Relaxed point defects in LiPdHf (I4mm)

Each is one defect in a periodic cell, named by the atoms that it adds and removes. Nearby atoms may have rearranged, and its site needn't be the most stable one. Unless it was free, the lattice is the bulk crystal's, which may come from another functional.

One interstitial H atom (HHf12Li12Pd12), relaxed in r2SCAN with the lattice free:
37
Lattice="0.0102 6.5304 0.0061 -6.5583 -6.5406 0.0004 -14.7661 -11.4371 15.0181" pbc="T T T"
Li -3.276 -0.003 0.046
Li -3.275 3.245 0.082
Li -8.173 -4.924 1.732
Li -8.17 -1.633 1.723
Li -4.938 -1.624 1.717
Li -4.944 1.619 1.743
Pd -6.566 -3.288 3.201
Pd -6.56 0.009 3.217
Pd -3.286 0.018 3.188
Pd -3.279 3.246 3.181
Hf -8.244 -1.644 4.697
Hf -4.882 -1.638 4.688
Hf -8.206 -4.907 4.774
Hf -4.925 1.631 4.774
H -6.559 -1.65 5.799
Hf -13.117 -9.866 6.829
Hf -9.838 -6.57 6.772
Hf -13.108 -6.516 6.827
Hf -9.835 -3.266 6.777
Pd -14.809 -11.467 8.517
Pd -11.418 -4.923 8.54
Pd -14.778 -8.19 8.621
Pd -11.443 -8.184 8.625
Hf -16.39 -13.083 10.25
Hf -16.384 -9.832 10.25
Hf -13.116 -9.83 10.21
Hf -13.112 -6.541 10.215
Pd -18.049 -14.727 11.712
Pd -18.037 -11.458 11.736
Pd -14.729 -8.191 11.732
Pd -14.743 -11.454 11.752
Li -13.091 -9.807 13.243
Li -16.421 -13.102 13.261
Li -16.407 -9.808 13.256
Li -13.088 -6.57 13.251
Li -14.761 -11.443 14.967
Li -14.759 -8.176 15.008
